Relaxed structures from a DFT study of the reaction C2H4(g) → C2H4* (addition to dangling bonds; one C atom bonds to each site) at the two atoms of one dimer (bare Ge and bare Ge) on otherwise H-covered Ge(001)-2×1

They can include metastable forms and reference structures, such as a clean host or a free molecule. Learned potentials proposed many of the starting structures, and made any amorphous part.

A slab (C2Ge112H50), relaxed in r2SCAN+rVV10 with the first 64 atoms held:
164
Lattice="16.001 0 0 0 16.001 0 0 0 25" pbc="T T F"
H 2 0.829 6
H 6 0.829 6
H 10.001 0.829 6
H 14.001 0.829 6
H 2 3.171 6
H 6 3.171 6
H 10.001 3.171 6
H 14.001 3.171 6
H 2 4.829 6
H 6 4.829 6
H 10.001 4.829 6
H 14.001 4.829 6
H 2 7.171 6
H 6 7.171 6
H 10.001 7.171 6
H 14.001 7.171 6
H 2 8.83 6
H 6 8.83 6
H 10.001 8.83 6
H 14.001 8.83 6
H 2 11.172 6
H 6 11.172 6
H 10.001 11.172 6
H 14.001 11.172 6
H 2 12.83 6
H 6 12.83 6
H 10.001 12.83 6
H 14.001 12.83 6
H 2 15.172 6
H 6 15.172 6
H 10.001 15.172 6
H 14.001 15.172 6
Ge 2 2 7
Ge 6 2 7
Ge 10.001 2 7
Ge 14.001 2 7
Ge 2 6 7
Ge 6 6 7
Ge 10.001 6 7
Ge 14.001 6 7
Ge 2 10.001 7
Ge 6 10.001 7
Ge 10.001 10.001 7
Ge 14.001 10.001 7
Ge 2 14.001 7
Ge 6 14.001 7
Ge 10.001 14.001 7
Ge 14.001 14.001 7
Ge 0 2 8.414
Ge 4 2 8.414
Ge 8.001 2 8.414
Ge 12.001 2 8.414
Ge 0 6 8.414
Ge 4 6 8.414
Ge 8.001 6 8.414
Ge 12.001 6 8.414
Ge 0 10.001 8.414
Ge 4 10.001 8.414
Ge 8.001 10.001 8.414
Ge 12.001 10.001 8.414
Ge 0 14.001 8.414
Ge 4 14.001 8.414
Ge 8.001 14.001 8.414
Ge 12.001 14.001 8.414
Ge 4.032 0 9.824
Ge 7.972 0 9.823
Ge 12.033 0 9.822
Ge 15.969 0 9.821
Ge 4.028 3.999 9.821
Ge 7.974 4.002 9.825
Ge 12.034 3.999 9.822
Ge 15.963 4.002 9.825
Ge 4.027 8 9.821
Ge 7.972 8.001 9.819
Ge 12.038 8 9.822
Ge 15.964 8.001 9.822
Ge 4.028 12.001 9.821
Ge 7.974 12 9.825
Ge 12.036 12.002 9.821
Ge 15.964 12 9.824
Ge 2 0 11.149
Ge 1.996 4 11.148
Ge 1.996 8.001 11.147
Ge 10.002 7.999 11.143
Ge 1.997 12.001 11.148
Ge 10.003 0 11.151
Ge 10.007 4.001 11.153
Ge 10.008 12 11.153
Ge 6.003 0 11.321
Ge 14.002 0.001 11.32
Ge 5.998 3.994 11.313
Ge 13.995 4.009 11.33
Ge 6 8 11.31
Ge 14.002 8 11.328
Ge 5.999 12.006 11.314
Ge 13.997 11.993 11.328
Ge 1.998 2 12.512
Ge 10.006 2 12.515
Ge 1.99 6.001 12.511
Ge 10.036 6.007 12.514
Ge 1.992 10 12.511
Ge 10.043 9.993 12.512
Ge 1.998 14.001 12.512
Ge 10.007 14 12.515
Ge 6.001 2 12.785
Ge 13.997 2.001 12.78
Ge 5.988 5.999 12.767
Ge 13.965 6.007 12.8
Ge 5.989 10 12.768
Ge 13.969 9.995 12.798
Ge 6.002 14 12.785
Ge 13.997 14.001 12.779
Ge 8.118 5.962 14.032
Ge 8.123 10.042 14.028
Ge 0.114 2.001 14.07
Ge 3.881 1.999 14.07
Ge 8.122 1.998 14.073
Ge 11.885 2.01 14.078
Ge 0.102 6.001 14.065
Ge 3.876 5.998 14.068
Ge 11.866 6.125 14.137
Ge 11.871 9.879 14.135
Ge 0.104 10.001 14.065
Ge 3.877 10.003 14.069
Ge 0.115 14.001 14.07
Ge 3.881 14.002 14.071
Ge 8.122 14.002 14.073
Ge 11.886 13.993 14.077
Ge 8.906 7.999 15.158
Ge 0.75 0 15.33
Ge 3.245 0 15.332
Ge 8.761 0 15.336
Ge 11.258 0.001 15.333
Ge 0.745 4.004 15.329
Ge 3.241 3.999 15.33
Ge 8.786 3.995 15.326
Ge 11.283 4.041 15.309
Ge 0.739 8 15.327
Ge 3.234 8 15.324
Ge 0.746 11.998 15.329
Ge 3.242 12.002 15.331
Ge 8.789 12.005 15.328
Ge 11.286 11.961 15.308
Ge 11.472 8.006 15.785
H 6.535 7.263 16.545
H 6.739 9.091 16.717
H 0.216 -0.001 16.774
H 3.782 0.001 16.774
H 8.221 0 16.777
H 11.785 0 16.779
H 0.215 4.001 16.773
H 3.781 4.005 16.772
H 8.221 4.026 16.762
H 11.772 3.998 16.77
H 0.216 8 16.774
H 3.777 8.002 16.769
C 7.161 8.1 16.831
H 0.216 11.999 16.773
H 3.782 11.997 16.773
H 8.221 11.968 16.762
H 11.777 12.004 16.769
C 8.377 7.911 17.425
H 8.739 6.916 17.659
H 8.942 8.743 17.826
